Relaxed surfaces of MoCoP (Pnma)

Miller indices refer to the conventional cell with roughly a = 5.8 Å, b = 3.7 Å, c = 6.7 Å. A slab's termination, or an adsorbate's site, needn't be the most stable one. Unless it was free, the lattice is the bulk crystal's, which may come from another functional.

A (210) slab (20 Co, 20 Mo and 20 P atoms, net moment 4.7 μB), relaxed in r2SCAN:
60
Lattice="6.6762 0 0 0 9.4117 0 0 0 25.0099" pbc="T T F"
P 0.836 0.336 7.278
P 2.502 5.041 7.278
Mo 2.088 2.51 7.715
Mo 1.25 7.215 7.715
Co 0.363 4.497 7.912
Co 2.975 9.203 7.912
Co 6.243 2.076 8.067
Co 3.771 6.781 8.067
P 4.167 1.571 8.436
Mo 4.488 4.07 8.444
P 5.847 6.277 8.436
Mo 5.526 8.776 8.444
P 0.746 3.182 9.601
P 2.592 7.888 9.601
Mo 1.17 0.648 9.768
Mo 2.168 5.353 9.768
Co 2.91 2.693 10.159
Co 0.428 7.399 10.159
Co 3.786 0.266 10.3
Co 6.228 4.972 10.3
Mo 5.519 2.287 10.657
Mo 4.495 6.993 10.657
P 4.129 4.491 10.861
P 5.885 9.197 10.861
P 2.55 1.372 11.86
P 0.788 6.078 11.86
Mo 1.13 3.541 12.071
Mo 2.208 8.247 12.071
Co 0.446 0.894 12.44
Co 2.892 5.6 12.44
Co 3.784 3.174 12.57
Co 6.23 7.88 12.57
Mo 4.469 0.527 12.939
Mo 5.546 5.233 12.939
P 5.888 2.696 13.15
P 4.126 7.402 13.15
P 2.547 4.283 14.149
P 0.791 8.989 14.149
Mo 2.181 1.781 14.353
Mo 1.157 6.486 14.353
Co 0.448 3.802 14.71
Co 2.89 8.508 14.71
Co 6.248 1.375 14.851
Co 3.766 6.081 14.851
Mo 4.509 3.42 15.242
Mo 5.506 8.126 15.242
P 4.084 0.886 15.409
P 5.93 5.592 15.409
P 0.829 2.497 16.574
Mo 2.188 4.704 16.566
P 2.509 7.203 16.574
Mo 1.15 9.41 16.566
Co 2.905 1.992 16.943
Co 0.433 6.698 16.943
Co 6.313 4.276 17.098
Co 3.701 8.982 17.098
Mo 5.426 1.558 17.295
Mo 4.588 6.264 17.295
P 4.174 3.733 17.732
P 5.841 8.438 17.732

A (112) slab (20 Co, 20 Mo and 20 P atoms, net moment 12.2 μB), relaxed in r2SCAN:
60
Lattice="6.8769 0 0 -2.8742 9.1434 0 0 0 24.8715" pbc="T T F"
P 2.201 2.145 7.325
P -0.407 4.471 7.336
Co 0.962 6.193 7.302
Mo 4.246 3.652 7.701
Co 1.498 0.064 7.865
Co 4.082 1.069 7.966
P 3.017 5.703 7.981
Mo -0.321 1.943 8.13
P 0.451 8.127 8.103
Mo 2.948 8.157 8.053
Mo -1.561 6.472 8.315
Co 1.556 4.02 8.364
Co -0.66 4.282 9.596
P 0.372 0.176 9.716
P 4.724 2.525 9.702
Mo 2.316 1.854 9.841
Mo 1.305 6.398 9.891
Co -0.657 8.296 10.203
Mo 1.818 9.099 10.181
Mo 3.592 4.616 10.278
Co 3.803 7.267 10.315
P 1.181 3.822 10.606
Co -0.288 2.009 10.742
P -1.228 6.116 10.724
Co 4.218 2.228 11.827
P 2.811 0.453 11.948
P 2.391 7.241 11.983
Mo -2.475 8.891 12.216
Mo -0.808 4.201 12.342
Co 1.798 5.111 12.3
Mo -0.065 7.077 12.53
Co 4.206 6.167 12.572
Mo 1.602 2.387 12.656
P 6.067 1.682 12.924
P 3.613 4.037 12.888
Co 1.786 9.05 13.045
Co 2.289 0.125 14.129
P 0.355 5.162 14.147
P -2.054 7.456 14.266
Co 2.201 4.011 14.557
Mo 2.412 6.661 14.593
Mo 4.186 2.178 14.691
Co -0.216 2.981 14.669
Mo 6.562 0.28 15.03
Mo 4.699 4.88 14.98
P 1.63 1.959 15.156
P 1.28 8.753 15.169
Co -0.213 6.996 15.276
Co 4.448 7.258 16.508
Mo 0.688 4.806 16.556
Mo 2.322 0.192 16.741
Mo 3.056 3.121 16.818
P 5.553 3.15 16.768
Co 4.796 1.066 16.905
P 2.987 5.574 16.891
Co 0.504 2.07 17.007
Mo 1.758 7.626 17.17
P -0.466 6.807 17.536
P 3.803 9.133 17.547
Co 5.042 5.085 17.57

A (013) slab (24 Co, 24 Mo and 24 P atoms, net moment 8.2 μB), relaxed in r2SCAN:
72
Lattice="5.7904 0 0 0 12.9783 0 0 0 25.0445" pbc="T T F"
P 1.592 1.806 7.466
Mo 0.135 6.053 7.537
P 1.304 8.295 7.466
Mo 2.76 12.542 7.537
Co 2.034 4.053 7.707
Co 0.861 10.543 7.707
Co 3.74 2.095 7.924
P 4.193 4.379 7.876
Co 4.946 8.584 7.924
P 4.493 10.868 7.876
Mo 5.684 0.148 8.226
Mo 3.002 6.637 8.226
Mo 0.178 2.986 9.097
Mo 2.718 9.475 9.097
P 1.363 5.249 9.473
P 1.533 11.738 9.473
Co 2.095 1.041 9.578
Co 0.8 7.53 9.578
Co 4.961 5.483 9.795
Co 3.724 11.972 9.795
P 4.269 1.192 9.862
P 4.417 7.682 9.862
Mo 3.083 3.5 10.127
Mo 5.603 9.989 10.127
Mo 2.702 6.277 11.111
Mo 0.193 12.766 11.111
P 1.344 2.102 11.365
P 1.551 8.591 11.365
Co 0.814 4.315 11.461
Co 2.082 10.804 11.461
Co 4.996 2.278 11.648
Co 3.69 8.768 11.648
P 4.443 4.511 11.787
P 4.242 11 11.787
Mo 3.079 0.342 12.036
Mo 5.606 6.831 12.036
Mo 2.711 3.092 13.008
Mo 0.184 9.581 13.008
P 1.548 5.412 13.258
P 1.347 11.902 13.258
Co 0.795 1.156 13.397
Co 2.1 7.645 13.397
Co 3.709 5.609 13.584
Co 4.977 12.098 13.584
P 4.446 1.333 13.68
P 4.239 7.822 13.68
Mo 5.598 3.646 13.934
Mo 3.088 10.135 13.934
Mo 0.188 6.424 14.918
Mo 2.707 12.913 14.918
P 1.522 2.242 15.183
Co 2.066 4.44 15.25
P 1.374 8.731 15.183
Co 0.829 10.929 15.25
Co 3.695 2.393 15.466
Co 4.99 8.882 15.466
P 4.258 4.675 15.572
P 4.428 11.164 15.572
Mo 5.613 0.449 15.947
Mo 3.073 6.938 15.947
Mo 0.107 3.287 16.819
Mo 2.789 9.776 16.819
Co 2.051 1.339 17.121
Co 0.845 7.829 17.121
P 1.298 5.544 17.169
P 1.598 12.034 17.169
Co 4.929 5.87 17.338
Co 3.756 12.359 17.338
Mo 3.03 3.871 17.507
Mo 5.656 10.36 17.507
P 4.199 1.628 17.579
P 4.487 8.117 17.579

A (012) slab (20 Co, 20 Mo and 20 P atoms, net moment 9.7 μB), relaxed in r2SCAN:
60
Lattice="5.7904 0 0 0 9.9811 0 0 0 26.3244" pbc="T T F"
Co 0.875 9.761 7.371
P 4.477 0.207 7.547
P 1.307 7.569 7.555
Mo 5.684 2.455 7.719
Co 4.954 7.956 7.95
Mo 0.211 5.327 8.042
Co 2.005 3.694 8.586
P 1.701 1.395 8.676
P 4.095 3.988 8.686
Mo 3.007 6.193 8.662
Mo 2.757 9.092 8.982
Co 3.722 1.715 9.149
Co 0.822 7.352 9.813
Mo 5.623 9.902 9.783
P 4.465 7.563 10.058
Mo 0.168 2.813 10.21
P 1.337 5.127 10.175
Co 4.958 5.38 10.392
Co 2.049 0.996 10.938
Mo 3.074 3.521 11.062
P 4.222 1.219 11.281
P 1.548 8.767 11.329
Mo 2.718 6.445 11.531
Co 3.704 9.002 11.554
Co 0.813 4.575 12.265
Mo 5.612 7.158 12.333
P 4.438 4.82 12.519
P 1.352 2.372 12.579
Mo 0.172 0.079 12.762
Co 4.983 2.61 12.834
Co 2.088 8.225 13.49
Mo 3.068 0.774 13.562
P 4.247 8.463 13.745
P 1.543 6.016 13.805
Mo 2.717 3.677 13.992
Co 3.708 6.26 14.06
Co 0.809 1.833 14.771
Mo 5.613 4.39 14.793
P 4.443 2.068 14.996
P 1.326 9.616 15.044
Mo 0.179 7.314 15.262
Co 4.944 9.839 15.387
Co 2.063 5.455 15.932
P 4.232 5.708 16.149
Mo 3.063 8.022 16.114
P 1.569 3.273 16.266
Mo 2.728 0.933 16.541
Co 3.717 3.483 16.511
Co 0.826 9.12 17.175
Mo 5.652 1.743 17.343
P 1.2 6.847 17.639
P 4.596 9.44 17.648
Mo 0.112 4.642 17.662
Co 4.9 7.141 17.738
Mo 3.106 5.508 18.283
Co 2.059 2.879 18.374
Mo 2.789 8.38 18.606
P 1.582 0.647 18.777
P 4.202 3.266 18.77
Co 3.77 1.074 18.954
